Relaxed structures: Fm-3m CsF(100) on Pm-3m SrZrO3(100)

1 cell of CsF(100) on 1 of SrZrO3(100), with [01-1] along [010]; the film is strained by −1.6% and −1.6% in the plane and +1.0% along its normal. The learned potential PET-MAD placed the film on the substrate, for up to three pairs of terminations. DFT then relaxed up to 6 Å on each side of the interface, with the rest of the substrate held and the rest of the film rigid, and the same atoms of each slab alone.

The interface (7 Cs, 7 F, 15 O, 5 Sr and 5 Zr atoms), relaxed in r2SCAN+rVV10:
39
Lattice="4.1398 0 0 0 4.1398 0 0 0 53.76" pbc="T T F"
O 2.052 2.053 7.352
Sr 0.012 0.011 7.663
Zr 2.069 2.069 9.377
O 4.137 2.063 9.434
O 2.067 4.137 9.434
O 2.069 2.069 11.509
Sr 0 4.137 11.57
O 2.07 0 13.565
O 0 2.07 13.565
Zr 2.07 2.07 13.565
Sr 0 0 15.635
O 2.07 2.07 15.635
O 2.07 0 17.705
O 0 2.07 17.705
Zr 2.07 2.07 17.705
Sr 0 0 19.775
O 2.07 2.07 19.775
O 2.092 0 21.836
O 0.007 2.071 21.835
Zr 2.071 2.07 21.833
O 2.083 2.07 23.913
Sr 4.116 4.139 23.961
O 2.076 0 25.896
O 0.001 2.07 25.894
Zr 2.066 2.07 25.919
F 2.071 2.07 28.137
Cs 4.139 4.139 28.281
Cs 2.048 2.051 31.287
F 4.114 4.123 31.355
F 2.078 2.033 34.313
Cs 0.008 4.103 34.313
Cs 2.078 2.033 37.317
F 0.008 4.103 37.317
F 2.078 2.033 40.321
Cs 0.008 4.103 40.321
Cs 2.085 2.041 43.333
F 0.01 4.112 43.41
F 2.074 2.034 46.252
Cs 0.006 4.104 46.377

The strained slab of Fm-3m CsF(100) alone (7 Cs and 7 F atoms), relaxed in r2SCAN+rVV10:
14
Lattice="4.1398 0 0 0 4.1398 0 0 0 32" pbc="T T F"
Cs 0.002 4.121 6.932
F 2.071 2.051 7.063
F 4.117 4.119 9.908
Cs 2.05 2.044 9.997
F 2.089 2.024 13.004
Cs 0.019 4.094 13.004
Cs 2.089 2.024 16.009
F 0.019 4.094 16.009
F 2.089 2.024 19.013
Cs 0.019 4.094 19.013
Cs 2.095 2.032 22.025
F 0.021 4.103 22.101
F 2.085 2.025 24.943
Cs 0.017 4.095 25.068

The interface (7 Cs, 7 F, 15 O, 5 Sr and 5 Zr atoms), relaxed in r2SCAN+rVV10:
39
Lattice="4.1398 0 0 0 4.1398 0 0 0 53.76" pbc="T T F"
O 0.002 2.064 7.209
Zr 2.068 2.065 7.196
O 2.075 4.136 7.208
Sr 4.132 4.134 9.03
O 2.075 2.068 9.149
O 0.004 2.07 11.236
Zr 2.071 2.069 11.241
O 2.084 4.139 11.238
Sr 0 0 13.287
O 2.07 2.07 13.287
O 2.07 0 15.357
O 0 2.07 15.357
Zr 2.07 2.07 15.357
Sr 0 0 17.427
O 2.07 2.07 17.427
O 2.07 0 19.497
O 0 2.07 19.497
Zr 2.07 2.07 19.497
Sr 4.056 0.046 21.517
O 2.139 2.036 21.56
O 0 2.034 23.609
O 2.075 4.126 23.627
Zr 2.035 2.067 23.661
Sr 3.991 0.011 25.458
O 2.228 2.044 25.707
F 4.073 0.004 27.949
Cs 1.985 2.077 28.427
Cs 4.071 0.079 31.412
F 2.001 2.151 31.531
F 4.08 0.081 34.455
Cs 2.01 2.151 34.455
Cs 4.08 0.081 37.459
F 2.01 2.151 37.459
F 4.08 0.081 40.463
Cs 2.01 2.151 40.463
Cs 4.087 0.089 43.475
F 2.012 2.161 43.551
F 4.076 0.082 46.393
Cs 2.008 2.153 46.518
